Relaxed surfaces of CoAsO4 (I41md)

Miller indices refer to the conventional cell with roughly a = 6.1 Å, c = 5.7 Å. A slab's termination, or an adsorbate's site, needn't be the most stable one. Unless it was free, the lattice is the bulk crystal's, which may come from another functional.

A (110) slab (4 As, 4 Co and 16 O atoms), relaxed in r2SCAN+U:
24
Lattice="5.1926 0 0 -2.0894 4.7537 0 0 0 22.2183" pbc="T T F"
O 1.411 0.767 6.931
O 2.99 3.283 6.974
Co 1.588 2.374 7.879
As -1.901 4.726 7.867
O -0.041 1.657 8.544
O 1.593 4.133 8.633
O 2.603 1.649 9.243
O -0.94 4.089 9.251
As 2.69 0.022 10.024
Co -1.026 2.35 10.006
O 4.125 0.681 10.823
O 0.522 3.119 10.822
O 1.567 0.742 11.413
O 3.08 3.057 11.412
As 1.645 2.399 12.211
Co -2.071 4.727 12.229
O 0.105 1.712 12.984
O 1.559 4.026 12.992
O 2.637 1.755 13.602
O -1.085 4.033 13.691
As -0.857 2.348 14.367
Co 0.543 4.75 14.356
O 4.035 0.905 15.261
O 0.365 3.143 15.305

A (110) slab (4 As, 4 Co and 16 O atoms, net moment 4 μB), relaxed in r2SCAN+U:
24
Lattice="5.1926 0 0 -2.0894 4.7537 0 0 0 22.2183" pbc="T T F"
O 1.341 0.736 6.845
O 2.983 3.337 6.879
Co 1.527 2.414 7.714
As -1.924 4.722 7.867
O -0.099 1.653 8.462
O 1.593 4.168 8.564
O -0.938 4.089 9.232
O 2.624 1.625 9.286
As 2.713 0.042 10.036
Co -1.003 2.328 10.003
O 4.21 0.634 10.792
O 0.574 3.106 10.766
O 3.165 3.009 11.444
O 1.619 0.728 11.469
As 1.668 2.417 12.2
Co -2.047 4.703 12.233
O 0.109 1.711 13.004
O 1.581 4 12.95
O 2.64 1.789 13.67
O -1.141 4.029 13.773
As -0.876 2.345 14.369
Co 2.575 0.037 14.519
O 4.033 0.958 15.354
O 0.301 3.112 15.389

A (110) slab with H added as an adsorbate (4 As, 4 Co, 1 H and 16 O atoms, net moment 5 μB), relaxed in r2SCAN+U with the first 8 atoms held:
25
Lattice="5.1926 0 0 -2.0894 4.7537 0 0 0 22.2183" pbc="T T F"
O 1.412 0.698 5.62
O 2.947 3.469 5.552
Co 1.736 2.314 6.374
As 0.138 0.019 6.632
O -0.122 1.679 7.159
O 1.596 4.126 7.351
O 2.583 1.618 8.019
O -0.96 4.096 7.964
Co 4.162 2.324 8.726
As 2.715 0 8.758
O 4.168 0.645 9.539
O 0.532 3.099 9.523
O 1.594 0.737 10.222
O 3.131 3.007 10.182
As 1.666 2.396 10.966
Co 3.111 4.699 10.98
O 1.552 3.973 11.706
O 0.109 1.699 11.796
O 2.678 1.752 12.46
O -1.16 4.044 12.484
As -0.931 2.4 13.071
Co 0.448 4.718 13.294
O 3.999 0.911 14.158
O 0.138 3.046 14.238
H 4.672 0.835 14.841

A (110) slab with H added as an adsorbate (4 As, 4 Co, 1 H and 16 O atoms, net moment 7 μB), relaxed in r2SCAN+U with the first 8 atoms held:
25
Lattice="5.1926 0 0 -2.0894 4.7537 0 0 0 22.2183" pbc="T T F"
O 1.412 0.698 5.62
O 2.947 3.469 5.552
Co 1.736 2.314 6.374
As 0.138 0.019 6.632
O -0.122 1.679 7.159
O 1.596 4.126 7.351
O 2.583 1.618 8.019
O -0.96 4.096 7.964
Co 4.165 2.328 8.729
As 0.63 4.748 8.752
O 4.178 0.645 9.524
O 0.544 3.098 9.513
O 3.144 3.008 10.212
O 1.607 0.732 10.25
As 1.684 2.387 10.998
Co 3.095 4.721 10.974
O 1.519 3.988 11.684
O 0.078 1.746 11.762
O 2.641 1.777 12.558
O -1.268 4.077 12.554
As -0.887 2.126 13.242
H -1.913 4.457 13.242
Co 0.534 4.617 13.324
O 4.304 0.613 14.022
O 0.039 3.007 14.32

A (110) slab with H added as an adsorbate (4 As, 4 Co, 1 H and 16 O atoms, net moment 7 μB), relaxed in r2SCAN+U with the first 8 atoms held:
25
Lattice="5.1926 0 0 -2.0894 4.7537 0 0 0 22.2183" pbc="T T F"
O 1.412 0.698 5.62
O 2.947 3.469 5.552
Co 1.736 2.314 6.374
As 0.138 0.019 6.632
O -0.122 1.679 7.159
O 1.596 4.126 7.351
O 2.583 1.618 8.019
O -0.96 4.096 7.964
Co 4.161 2.316 8.727
As 2.715 0.006 8.758
O 4.188 0.631 9.53
O 0.539 3.082 9.504
O 1.607 0.711 10.212
O 3.137 2.986 10.203
As 1.622 2.399 10.92
Co -2.048 4.67 11.017
O 1.538 4.032 11.639
O 0.025 1.729 11.738
O 2.441 1.828 12.444
O -1.112 3.978 12.745
H 1.945 2.324 13.189
Co 2.83 0.05 13.317
As -0.54 2.44 13.299
O 0.858 2.961 14.096
O 4.026 1.261 14.273

A (110) slab with H added as an adsorbate (4 As, 4 Co, 1 H and 16 O atoms, net moment 5 μB), relaxed in r2SCAN+U with the first 8 atoms held:
25
Lattice="5.1926 0 0 -2.0894 4.7537 0 0 0 22.2183" pbc="T T F"
O 1.412 0.698 5.62
O 2.947 3.469 5.552
Co 1.736 2.314 6.374
As 0.138 0.019 6.632
O -0.122 1.679 7.159
O 1.596 4.126 7.351
O 2.583 1.618 8.019
O -0.96 4.096 7.964
Co 4.162 2.313 8.726
As 2.717 0.006 8.759
O 4.195 0.624 9.525
O 0.543 3.079 9.494
O 1.62 0.712 10.225
O 3.146 2.971 10.217
As 1.613 2.408 10.913
Co -2.047 4.665 11.02
O 1.544 4.019 11.646
O 0.032 1.734 11.718
O 2.428 1.836 12.506
O -1.1 3.992 12.708
H 1.925 2.385 13.204
Co 2.658 0.103 13.309
As -0.573 2.417 13.269
O 0.777 3.069 14.078
O 4.085 1.108 14.151

A (110) slab with H added as an adsorbate (4 As, 4 Co, 1 H and 16 O atoms, net moment 11 μB), relaxed in r2SCAN+U with the first 8 atoms held:
25
Lattice="5.1926 0 0 -2.0894 4.7537 0 0 0 22.2183" pbc="T T F"
O 1.412 0.698 5.62
O 2.947 3.469 5.552
Co 1.736 2.314 6.374
As 0.138 0.019 6.632
O -0.122 1.679 7.159
O 1.596 4.126 7.351
O 2.583 1.618 8.019
O -0.96 4.096 7.964
Co 4.158 2.319 8.727
As 0.622 4.753 8.757
O 4.168 0.642 9.545
O 0.53 3.098 9.534
O 1.6 0.741 10.214
O 3.133 2.996 10.171
As 1.679 2.384 10.978
Co -2.061 4.689 11.057
O 1.493 3.944 11.744
O 0.106 1.73 11.857
O 2.684 1.747 12.356
O -1.194 4.005 12.752
As -0.95 2.342 13.152
Co 2.689 0.012 13.354
O 0.492 2.937 14.211
O 3.926 1.189 14.35
H 0.348 2.584 15.094

A (110) slab with H added as an adsorbate (4 As, 4 Co, 1 H and 16 O atoms, net moment 7 μB), relaxed in r2SCAN+U with the first 8 atoms held:
25
Lattice="5.1926 0 0 -2.0894 4.7537 0 0 0 22.2183" pbc="T T F"
O 1.412 0.698 5.62
O 2.947 3.469 5.552
Co 1.736 2.314 6.374
As 0.138 0.019 6.632
O -0.122 1.679 7.159
O 1.596 4.126 7.351
O 2.583 1.618 8.019
O -0.96 4.096 7.964
Co 4.162 2.324 8.726
As 0.628 4.753 8.757
O 4.17 0.647 9.537
O 0.533 3.099 9.522
O 1.598 0.734 10.232
O 3.13 3.009 10.182
As 1.669 2.393 10.969
Co 3.106 4.696 10.986
O 1.542 3.975 11.702
O 0.106 1.704 11.794
O 2.678 1.775 12.471
O -1.197 4.043 12.507
As -0.929 2.407 13.071
Co 0.516 4.683 13.324
O 4.054 0.952 14.196
O 0.153 2.997 14.252
H -0.408 0.965 14.823

A (110) slab with H added as an adsorbate (4 As, 4 Co, 1 H and 16 O atoms, net moment 11 μB), relaxed in r2SCAN+U with the first 8 atoms held:
25
Lattice="5.1926 0 0 -2.0894 4.7537 0 0 0 22.2183" pbc="T T F"
O 1.412 0.698 5.62
O 2.947 3.469 5.552
Co 1.736 2.314 6.374
As 0.138 0.019 6.632
O -0.122 1.679 7.159
O 1.596 4.126 7.351
O 2.583 1.618 8.019
O -0.96 4.096 7.964
As 2.727 0.005 8.75
Co 4.152 2.303 8.735
O 4.183 0.63 9.505
O 0.549 3.092 9.556
O 1.686 0.727 10.267
O 3.159 2.922 10.25
As 1.672 2.367 10.931
Co -2.041 4.71 11.042
O 1.483 3.909 11.799
O 0.133 1.764 11.867
O 2.728 1.729 12.587
O -1.204 4.059 12.819
As -0.876 2.369 13.177
Co 0.633 4.572 13.242
O 4.07 0.873 14.29
O 0.332 2.963 14.294
H 4.893 0.634 14.729

A (110) slab with H added as an adsorbate (4 As, 4 Co, 1 H and 16 O atoms, net moment 7 μB), relaxed in r2SCAN+U with the first 8 atoms held:
25
Lattice="5.1926 0 0 -2.0894 4.7537 0 0 0 22.2183" pbc="T T F"
O 1.412 0.698 5.62
O 2.947 3.469 5.552
Co 1.736 2.314 6.374
As 0.138 0.019 6.632
O -0.122 1.679 7.159
O 1.596 4.126 7.351
O 2.583 1.618 8.019
O -0.96 4.096 7.964
Co 4.161 2.325 8.726
As 2.71 0.001 8.76
O 0.528 3.098 9.529
O 4.158 0.651 9.556
O 1.57 0.724 10.196
O 3.117 3.033 10.156
As 1.667 2.387 10.952
Co 3.114 4.69 11.003
O 1.547 3.976 11.712
O 0.101 1.694 11.801
O 2.665 1.75 12.321
O -1.161 3.999 12.63
As -0.961 2.342 13.083
Co 2.684 0.012 13.301
O 0.474 2.951 14.145
O 3.931 1.191 14.289
H 0.326 2.589 15.025

A (110) slab (4 As, 4 Co and 16 O atoms, net moment 8 μB), relaxed in r2SCAN+U with the first 8 atoms held:
24
Lattice="5.1926 0 0 -2.0894 4.7537 0 0 0 22.2183" pbc="T T F"
O 1.412 0.698 5.62
O 2.947 3.469 5.552
Co 1.736 2.314 6.374
As 0.138 0.019 6.632
O -0.122 1.679 7.159
O 1.596 4.126 7.351
O 2.583 1.618 8.019
O -0.96 4.096 7.964
Co 4.16 2.326 8.729
As 2.712 0 8.758
O 4.163 0.649 9.546
O 0.535 3.099 9.528
O 1.58 0.722 10.196
O 3.117 3.026 10.178
As 1.666 2.377 10.966
Co 3.116 4.702 10.995
O 1.538 3.996 11.704
O 0.085 1.719 11.759
O 2.638 1.751 12.375
O -1.167 4.055 12.563
As -0.907 2.395 13.092
Co 0.691 4.689 13.349
O 0.363 3.076 14.106
O 3.991 1.09 14.17
